Relaxed structures: Fm-3m SnF3(111) on Fm-3m K2PtCl6(111)

4 cells of SnF3(111) on 3 of K2PtCl6(111), with [10-1] along [1-21]; the film is strained by −3.6% and −3.6% in the plane and +3.7% along its normal. The learned potential PET-MAD placed the film on the substrate, for up to three pairs of terminations. DFT then relaxed up to 6 Å on each side of the interface, with the rest of the substrate held and the rest of the film rigid, and the same atoms of each slab alone.

The interface (72 Cl, 96 F, 24 K, 12 Pt and 32 Sn atoms), relaxed in r2SCAN+rVV10:
236
Lattice="0 11.8332 0 -10.2478 -5.9166 0 0 0 53.76" pbc="T T F"
Cl -8.589 -4.959 6.9
Cl -6.827 -1.913 6.9
Cl -8.487 0.953 6.904
Cl -5.173 0.957 6.9
Cl -1.655 0.953 6.904
Cl -10.243 4.003 6.9
Cl -3.412 4.003 6.9
Cl -5.071 6.869 6.904
Cl -1.757 6.874 6.9
K -10.244 -1.978 7.111
K -6.828 3.939 7.111
K -3.412 9.855 7.111
Pt -6.825 -0.002 8.233
Pt -10.242 5.915 8.233
Pt -3.41 5.915 8.233
Cl -10.246 -4.03 9.607
Cl -8.46 -0.951 9.606
Cl -5.189 -0.943 9.606
Cl -6.83 1.887 9.607
Cl -8.605 4.974 9.606
Cl -5.044 4.966 9.606
Cl -1.773 4.974 9.606
Cl -3.414 7.803 9.607
Cl -1.628 10.883 9.606
K -10.245 1.971 9.681
K -3.413 1.972 9.681
K -6.829 7.888 9.681
Cl -8.477 -2.995 12.515
Cl -5.187 -2.994 12.515
K -6.832 0 12.464
K 0 0 12.464
Cl -3.416 0.072 12.515
Cl -8.602 2.922 12.515
Cl -5.061 2.922 12.515
Cl -1.771 2.922 12.515
K -3.416 5.917 12.464
Cl -6.832 5.989 12.515
Cl 0 5.989 12.515
Cl -1.645 8.839 12.515
Pt -6.832 -3.944 13.859
Pt -3.416 1.972 13.859
Pt 0 7.889 13.859
Cl -8.477 -4.894 15.202
Cl -6.832 -2.044 15.202
Cl -8.602 1.022 15.202
Cl -5.061 1.022 15.202
Cl -1.771 1.022 15.202
Cl -3.416 3.872 15.202
Cl -5.187 6.939 15.202
Cl -1.645 6.939 15.202
Cl 0 9.789 15.202
K -3.416 -1.972 15.253
K -6.832 3.944 15.253
K 0 3.944 15.253
K -6.832 -3.944 18.042
K -3.416 1.972 18.042
K 0 7.889 18.042
Cl -8.602 -1.022 18.093
Cl -5.061 -1.022 18.093
Cl -1.771 -1.022 18.093
Cl -6.832 2.045 18.093
Cl 0 2.045 18.093
Cl -8.477 4.894 18.093
Cl -5.187 4.894 18.093
Cl -1.645 4.894 18.093
Cl -3.416 7.961 18.093
Pt -3.416 -1.972 19.437
Pt -6.832 3.944 19.437
Pt 0 3.944 19.437
Cl -8.602 -2.922 20.78
Cl -5.061 -2.922 20.78
Cl -3.416 -0.072 20.78
K -6.832 0 20.831
K 0 0 20.831
Cl -8.477 2.994 20.78
Cl -5.187 2.995 20.78
Cl -1.645 2.994 20.78
Cl -6.832 5.844 20.78
Cl 0 5.844 20.78
K -3.416 5.917 20.831
Cl -1.771 8.911 20.78
K -10.152 -1.961 23.51
Cl -1.565 0.69 23.519
Cl -8.461 0.924 23.52
K -6.886 3.836 23.514
Cl -4.734 6.992 23.474
Cl -5.191 0.835 23.639
Cl -6.891 -1.935 23.796
Cl -8.532 6.738 23.8
K -3.394 9.85 23.754
Cl -3.542 3.979 23.889
Cl -10.094 3.856 24.154
Cl -1.575 6.569 24.287
Pt -6.909 0.056 25.024
Pt -0.026 0.036 25.139
Pt -3.612 5.919 25.197
Cl -0.219 2.176 26.073
Cl -5.677 5.324 26.1
K -3.514 1.738 26.155
Cl -6.887 2.059 26.207
Cl -8.654 -0.742 26.341
Cl -1.757 -0.815 26.446
Cl -3.663 7.898 26.416
K -6.992 -3.589 26.511
Cl -5.331 -0.833 26.489
Cl -8.78 5.337 26.819
Cl -2.593 4.776 26.968
K -0.371 7.758 27.137
F -3.677 1.791 28.83
F -8.881 2.766 28.781
Sn -5.01 4.166 28.774
F -7.407 -2.729 28.856
Sn -0.297 0.859 29.04
F -4.757 6.321 29.176
F -1.99 7.11 29.174
F -10.129 -2.47 29.36
F -2.521 -0.585 29.47
F -7.157 4.784 29.686
F -3.169 4.531 29.956
F -10.056 4.916 30.114
F -8.876 -4.522 30.383
Sn -8.488 -2.49 30.444
Sn -3.478 0.752 30.519
Sn -8.57 3.593 30.495
Sn -3.221 6.495 30.518
F -5.273 -0.033 30.575
F -8.211 -0.559 30.706
F -1.569 1.524 30.718
F -7.069 2.365 30.942
F -3.474 8.304 31.226
F -9.868 2.488 31.429
F -4.114 2.292 31.502
F -7.009 -2.928 31.639
F -4.598 5.88 31.797
F -1.81 5.985 31.773
F -9.675 -2.476 32.052
F -2.979 -0.259 32.152
F -8.265 4.599 32.157
Sn -6.843 0.57 32.401
Sn -1.643 3.651 32.548
Sn -1.795 9.565 32.543
Sn -6.832 6.488 32.558
F -8.714 -5.016 33.899
F -3.59 -2.058 33.899
F -6.177 -1.155 33.908
F -8.714 0.901 33.899
F -1.053 1.803 33.908
F -5.659 2.068 33.91
F -3.59 3.859 33.899
F -6.177 4.762 33.908
F -0.535 5.026 33.91
F -1.053 7.72 33.908
F -5.659 7.985 33.91
F -0.535 10.943 33.91
Sn -5.139 -2.35 35.087
Sn -0.015 0.608 35.087
Sn -5.139 3.566 35.087
Sn -0.015 6.524 35.087
F -9.737 -3.811 36.261
F -6.688 -2.648 36.274
F -4.613 -0.852 36.261
F -9.226 -0.585 36.271
F -1.564 0.31 36.274
F -9.737 2.106 36.261
F -4.103 2.374 36.271
F -6.688 3.269 36.274
F -4.613 5.064 36.261
F -9.226 5.332 36.271
F -1.564 6.227 36.274
F -4.103 8.29 36.271
Sn -8.554 -2.349 37.685
Sn -3.43 0.609 37.685
Sn -8.554 3.567 37.685
Sn -3.43 6.526 37.685
F -7.885 -4.113 39.105
F -2.761 -1.155 39.105
F -7.367 -0.89 39.106
F -5.298 0.901 39.095
F -7.885 1.804 39.105
F -2.243 2.068 39.106
F -0.174 3.859 39.095
F -2.761 4.762 39.105
F -7.367 5.026 39.106
F -5.298 6.817 39.095
F -2.243 7.984 39.106
F -0.174 9.775 39.095
Sn -6.847 0.608 40.283
Sn -1.723 3.566 40.283
Sn -6.847 6.525 40.283
Sn -1.723 9.483 40.283
F -5.811 -0.584 41.468
F -8.396 0.31 41.471
F -6.321 2.106 41.457
F -0.687 2.374 41.468
F -3.272 3.269 41.471
F -1.197 5.064 41.457
F -5.811 5.332 41.468
F -8.396 6.227 41.471
F -6.321 8.023 41.457
F -0.687 8.29 41.468
F -3.272 9.185 41.471
F -1.197 10.981 41.457
Sn -0.054 0.563 42.837
Sn -5.178 3.522 42.837
Sn -5.149 -2.348 42.95
Sn -0.025 6.527 42.95
F -2.319 0.856 43.38
F -7.443 3.814 43.38
F -8.276 -3.679 43.587
F -3.152 5.196 43.587
F -5.014 1.243 43.764
F -10.138 4.201 43.764
F -9.383 -1.172 44.05
F -4.259 7.703 44.05
F -3.646 -1.269 44.429
F -8.77 1.689 44.429
F -6.718 -1.705 44.821
F -1.594 7.17 44.821
Sn -3.543 0.634 44.937
Sn -8.667 3.592 44.937
Sn -8.458 -2.556 45.169
Sn -3.334 6.319 45.169
F -0.126 2.513 45.286
F -3.16 2.65 45.285
F -5.249 5.471 45.286
F -8.284 5.609 45.285
F -1.869 0.628 46.057
F -6.993 3.586 46.057
F -7.46 -3.945 46.24
F -2.337 4.93 46.24
F -4.589 0.545 46.524
F -9.713 3.504 46.524
F -9.085 -1.732 46.806
Sn -1.628 2.829 46.782
Sn -6.752 5.788 46.782
F -3.961 7.143 46.806

The strained slab of Fm-3m SnF3(111) alone (96 F and 32 Sn atoms), relaxed in r2SCAN+rVV10:
128
Lattice="0 11.8332 0 -10.2478 -5.9166 0 0 0 32" pbc="T T F"
F -2.878 0.014 6.925
F -8.001 2.972 6.92
Sn -0.196 1.302 6.964
Sn -5.319 4.26 6.962
F -7.456 -2.313 7.177
F -2.333 6.562 7.174
F -4.508 2.198 7.466
F -9.633 5.153 7.465
F -10.177 -2.398 7.652
F -5.053 6.479 7.651
F -8.874 -4.413 8.412
F -3.751 4.464 8.412
F -1.622 1.593 8.529
Sn -8.693 3.729 8.548
F -6.746 4.55 8.525
Sn -3.569 0.773 8.551
Sn -8.5 -2.407 8.764
F -5.302 -0.075 8.832
Sn -3.376 6.469 8.762
F -0.176 8.797 8.831
F -8.36 -0.514 9.28
F -3.237 8.362 9.28
F -2.689 -0.614 9.683
F -7.813 2.341 9.679
F -7.033 -3.012 9.926
F -1.909 5.862 9.924
F -3.773 1.912 10.104
F -8.895 4.867 10.101
F -9.706 -2.632 10.326
F -4.581 6.243 10.325
Sn -6.877 0.592 10.769
Sn -1.753 9.467 10.769
Sn -1.705 3.58 10.861
Sn -6.829 6.538 10.861
F -8.741 -5.045 12.208
F -3.617 -2.086 12.208
F -6.204 -1.183 12.218
F -8.741 0.872 12.208
F -1.08 1.775 12.218
F -5.685 2.039 12.219
F -3.617 3.83 12.208
F -6.204 4.733 12.218
F -0.561 4.998 12.219
F -1.08 7.692 12.218
F -5.685 7.956 12.219
F -0.561 10.914 12.219
Sn -5.166 -2.379 13.396
Sn -0.042 0.579 13.396
Sn -5.166 3.538 13.396
Sn -0.042 6.496 13.396
F -9.764 -3.839 14.57
F -6.715 -2.677 14.584
F -4.64 -0.881 14.57
F -9.253 -0.613 14.581
F -1.591 0.282 14.584
F -9.764 2.077 14.57
F -4.129 2.345 14.581
F -6.715 3.24 14.584
F -4.64 5.036 14.57
F -9.253 5.304 14.581
F -1.591 6.198 14.584
F -4.129 8.262 14.581
Sn -8.581 -2.378 15.995
Sn -3.457 0.581 15.995
Sn -8.581 3.539 15.995
Sn -3.457 6.497 15.995
F -7.912 -4.142 17.414
F -2.788 -1.183 17.414
F -7.393 -0.919 17.416
F -5.325 0.872 17.405
F -7.912 1.775 17.414
F -2.269 2.039 17.416
F -0.201 3.83 17.405
F -2.788 4.733 17.414
F -7.393 4.998 17.416
F -5.325 6.788 17.405
F -2.269 7.956 17.416
F -0.201 9.747 17.405
Sn -6.874 0.579 18.593
Sn -1.75 3.538 18.593
Sn -6.874 6.496 18.593
Sn -1.75 9.454 18.593
F -5.837 -0.613 19.777
F -8.423 0.282 19.78
F -6.348 2.077 19.767
F -0.713 2.345 19.777
F -3.299 3.24 19.78
F -1.224 5.036 19.767
F -5.837 5.303 19.777
F -8.423 6.198 19.78
F -6.348 7.994 19.767
F -0.713 8.262 19.777
F -3.299 9.156 19.78
F -1.224 10.952 19.767
Sn -0.081 0.535 21.146
Sn -5.205 3.493 21.146
Sn -5.176 -2.377 21.26
Sn -0.052 6.498 21.26
F -2.346 0.827 21.689
F -7.47 3.785 21.689
F -8.303 -3.707 21.896
F -3.179 5.168 21.896
F -5.041 1.214 22.074
F -10.165 4.173 22.074
F -9.41 -1.2 22.36
F -4.286 7.675 22.36
F -3.673 -1.298 22.738
F -8.797 1.661 22.738
F -6.745 -1.733 23.13
F -1.621 7.142 23.13
Sn -3.57 0.605 23.246
Sn -8.694 3.563 23.246
Sn -8.484 -2.585 23.479
Sn -3.36 6.29 23.479
F -0.152 2.484 23.595
F -3.187 2.622 23.595
F -5.276 5.442 23.595
F -8.311 5.58 23.595
F -1.896 0.599 24.367
F -7.02 3.557 24.367
F -7.487 -3.974 24.55
F -2.363 4.901 24.55
F -4.616 0.517 24.833
F -9.74 3.475 24.833
F -9.111 -1.761 25.116
Sn -1.654 2.801 25.092
Sn -6.778 5.759 25.092
F -3.987 7.114 25.116
